Relaxed crystal structures

Y6Al2O (Fm-3m), relaxed in r2SCAN:
{"group": "Fm-3m", "cell": {"a": 9.569}, "sites": [["Y", "24e", 0.2476, 0, 0], ["Al", "8c", 0.25, 0.25, 0.25], ["O", "4a", 0, 0, 0]]}

YO (Fm-3m), relaxed in r2SCAN:
{"group": "Fm-3m", "cell": {"a": 4.796}, "sites": [["Y", "4a", 0, 0, 0], ["O", "4b", 0.5, 0.5, 0.5]]}

Y3O4 (Cmcm), relaxed in r2SCAN:
{"group": "Cmcm", "cell": {"a": 3.247, "b": 11.083, "c": 10.774}, "sites": [["Y", "4c", 0, 0.3758, 0.25], ["Y", "8f", 0, 0.1284, 0.0736], ["O", "4c", 0, 0.0221, 0.25], ["O", "8f", 0, 0.2219, 0.619], ["O", "4b", 0, 0.5, 0]]}

Y3O4 (R-3m), relaxed in r2SCAN:
{"group": "R-3m", "cell": {"a": 3.576, "c": 26.172}, "sites": [["Y", "3a", 0, 0, 0], ["Y", "6c", 0, 0, 0.2247], ["O", "6c", 0, 0, 0.1338], ["O", "6c", 0, 0, 0.3844]]}

Y2O3 (P-3m1), no spin, relaxed in r2SCAN:
{"group": "P-3m1", "cell": {"a": 3.656, "c": 5.846}, "sites": [["Y", "2d", "1/3", "2/3", 0.2492], ["O", "2d", "1/3", "2/3", 0.6467], ["O", "1a", 0, 0, 0]]}

Y4O (P-3m1), relaxed in r2SCAN:
{"group": "P-3m1", "cell": {"a": 3.644, "c": 35.236}, "sites": [["Y", "2d", "1/3", "2/3", 0.0409], ["Y", "2d", "1/3", "2/3", 0.8749], ["Y", "2d", "1/3", "2/3", 0.2095], ["Y", "2d", "1/3", "2/3", 0.7072], ["Y", "2d", "1/3", "2/3", 0.3756], ["Y", "2d", "1/3", "2/3", 0.5417], ["O", "2d", "1/3", "2/3", 0.9395], ["O", "1a", 0, 0, 0]]}

Y2O (P-3m1), no spin, relaxed in r2SCAN:
{"group": "P-3m1", "cell": {"a": 3.726, "c": 12.056}, "sites": [["Y", "2d", "1/3", "2/3", 0.1206], ["Y", "2d", "1/3", "2/3", 0.6216], ["O", "2d", "1/3", "2/3", 0.9237]]}

Y3O2 (P-3m1), relaxed in r2SCAN:
{"group": "P-3m1", "cell": {"a": 3.709, "c": 9.639}, "sites": [["Y", "1a", 0, 0, 0], ["Y", "2d", "1/3", "2/3", 0.3473], ["O", "2d", "1/3", "2/3", 0.5918]]}

Y3O2 (P63/mmc), relaxed in r2SCAN:
{"group": "P6_3/mmc", "cell": {"a": 3.74, "c": 18.161}, "sites": [["Y", "4f", "1/3", "2/3", 0.0799], ["Y", "2d", "1/3", "2/3", 0.75], ["O", "4f", "1/3", "2/3", 0.9491]]}

Y3O2 (P63/mmc), relaxed in PBEsol:
{"group": "P6_3/mmc", "cell": {"a": 3.711, "c": 17.929}, "sites": [["Y", "4f", "1/3", "2/3", 0.0802], ["Y", "2d", "1/3", "2/3", 0.75], ["O", "4f", "1/3", "2/3", 0.9488]]}

YO (P-3m1), relaxed in r2SCAN:
{"group": "P-3m1", "cell": {"a": 3.729, "c": 6.28}, "sites": [["Y", "2d", "1/3", "2/3", 0.2686], ["O", "2d", "1/3", "2/3", 0.6407]]}

Y5O4 (P63/mmc), relaxed in r2SCAN:
{"group": "P6_3/mmc", "cell": {"a": 3.734, "c": 30.736}, "sites": [["Y", "4f", "1/3", "2/3", 0.0546], ["Y", "4f", "1/3", "2/3", 0.8508], ["Y", "2c", "1/3", "2/3", 0.25], ["O", "4f", "1/3", "2/3", 0.1316], ["O", "4f", "1/3", "2/3", 0.9272]]}

Y3O2 (P-3m1), relaxed in r2SCAN:
{"group": "P-3m1", "cell": {"a": 3.674, "c": 35.47}, "sites": [["Y", "2d", "1/3", "2/3", 0.0411], ["Y", "2d", "1/3", "2/3", 0.8772], ["Y", "2d", "1/3", "2/3", 0.2055], ["Y", "2d", "1/3", "2/3", 0.7033], ["Y", "2d", "1/3", "2/3", 0.3775], ["Y", "2d", "1/3", "2/3", 0.5411], ["O", "2d", "1/3", "2/3", 0.9758], ["O", "2c", 0, 0, 0.082], ["O", "2d", "1/3", "2/3", 0.1395], ["O", "2d", "1/3", "2/3", 0.8108]]}

Y3O2 (Immm), relaxed in r2SCAN:
{"group": "Immm", "cell": {"a": 3.52, "b": 10.629, "c": 4.708}, "sites": [["Y", "2c", 0.5, 0.5, 0], ["Y", "4h", 0, 0.3188, 0.5], ["O", "4g", 0, 0.3413, 0]]}
